Relaxed crystal structures

NaGdCu6O8 (Pm-3), relaxed in r2SCAN:
{"group": "Pm-3", "cell": {"a": 5.544}, "sites": [["Na", "1a", 0, 0, 0], ["Gd", "1b", 0.5, 0.5, 0.5], ["Cu", "6f", 0.2418, 0, 0.5], ["O", "8i", 0.2528, 0.2528, 0.2528]]}

CuPt3O6 (Cmmm), relaxed in r2SCAN:
{"group": "Cmmm", "cell": {"a": 7.157, "b": 9.979, "c": 3.13}, "sites": [["Pt", "2a", 0, 0, 0], ["Cu", "2b", 0.5, 0, 0], ["Pt", "4f", 0.25, 0.25, 0.5], ["O", "8p", 0.2074, 0.1284, 0], ["O", "4j", 0, 0.3536, 0.5]]}

Bi2CuO4 (I4cm), relaxed in r2SCAN:
{"group": "I4cm", "cell": {"a": 8.858, "c": 5.532}, "sites": [["Cu", "4a", 0, 0, 0], ["Bi", "8c", 0.6696, 0.1696, 0.2953], ["O", "16d", 0.112, 0.186, -0.0152]]}

Na6CuPd2O6 (Immm), relaxed in r2SCAN:
{"group": "Immm", "cell": {"a": 13.581, "b": 3.027, "c": 9.706}, "sites": [["Cu", "2a", 0, 0, 0], ["Pd", "4e", 0.3324, 0, 0], ["O", "4j", 0.5, 0, 0.3673], ["O", "8m", 0.1671, 0, 0.3597], ["Na", "4i", 0, 0, 0.3146], ["Na", "8m", 0.334, 0, 0.319]]}

SrCuO2 (Cmcm), relaxed in r2SCAN:
{"group": "Cmcm", "cell": {"a": 3.591, "b": 16.222, "c": 3.913}, "sites": [["Sr", "4c", 0, 0.332, 0.25], ["Cu", "4c", 0, 0.0616, 0.25], ["O", "4c", 0, 0.179, 0.25], ["O", "4c", 0, 0.9447, 0.25]]}

Pb4CuO5 (P21/m), relaxed in r2SCAN:
{"group": "P2_1/m", "cell": {"a": 9.605, "b": 3.917, "c": 11.251, "beta": 103.58}, "sites": [["Pb", "2e", 0.0542, 0.25, 0.1659], ["Pb", "2e", 0.2422, 0.25, 0.7621], ["Pb", "2e", 0.6431, 0.25, 0.9547], ["Pb", "2e", 0.8443, 0.25, 0.5499], ["Cu", "2e", 0.4075, 0.25, 0.4395], ["O", "2e", 0.2093, 0.25, 0.3632], ["O", "2e", 0.3996, 0.25, 0.9511], ["O", "2e", 0.5956, 0.25, 0.5428], ["O", "2e", 0.8076, 0.25, 0.1452], ["O", "2e", 0.9931, 0.25, 0.742]]}

PbO (Cmcm), relaxed in r2SCAN:
{"group": "Cmcm", "cell": {"a": 3.803, "b": 12.551, "c": 4.148}, "sites": [["O", "4c", 0, 0.2427, 0.25], ["Pb", "4c", 0, 0.845, 0.25]]}

Na6CuPd2O6 (Cmmm), relaxed in r2SCAN:
{"group": "Cmmm", "cell": {"a": 19.089, "b": 9.224, "c": 2.907}, "sites": [["Cu", "2a", 0, 0, 0], ["Pd", "4g", 0.3344, 0, 0], ["O", "4j", 0, 0.1442, 0.5], ["O", "8q", 0.3344, 0.1554, 0.5], ["Na", "4e", 0.25, 0.25, 0], ["Na", "8p", 0.0808, 0.25, 0]]}

Na6CuPt2O6 (Immm), relaxed in r2SCAN:
{"group": "Immm", "cell": {"a": 13.629, "b": 3.077, "c": 9.565}, "sites": [["Cu", "2a", 0, 0, 0], ["Pt", "4e", 0.3313, 0, 0], ["O", "4j", 0.5, 0, 0.3661], ["O", "8m", 0.1678, 0, 0.3597], ["Na", "4i", 0, 0, 0.3178], ["Na", "8m", 0.3343, 0, 0.321]]}

Na6CuPd2O6 (Immm), relaxed in r2SCAN:
{"group": "Immm", "cell": {"a": 4.528, "b": 9.099, "c": 9.669}, "sites": [["Cu", "2a", 0, 0, 0], ["Pd", "4g", 0, 0.3297, 0], ["O", "8l", 0, 0.1596, 0.1362], ["O", "4j", 0.5, 0, 0.3609], ["Na", "4i", 0, 0, 0.321], ["Na", "8l", 0, 0.3308, 0.316]]}

Na6CuPd2O6 (C2/m), relaxed in r2SCAN:
{"group": "C2/m", "cell": {"a": 5.449, "b": 9.675, "c": 7.566, "beta": 92.89}, "sites": [["Cu", "2a", 0, 0, 0], ["Pd", "4i", 0.3307, 0, 0.3293], ["O", "8j", 0.1597, 0.136, 0.16], ["O", "4h", 0, 0.3608, 0.5], ["Na", "4g", 0, 0.3179, 0], ["Na", "8j", 0.3323, 0.3175, 0.333]]}
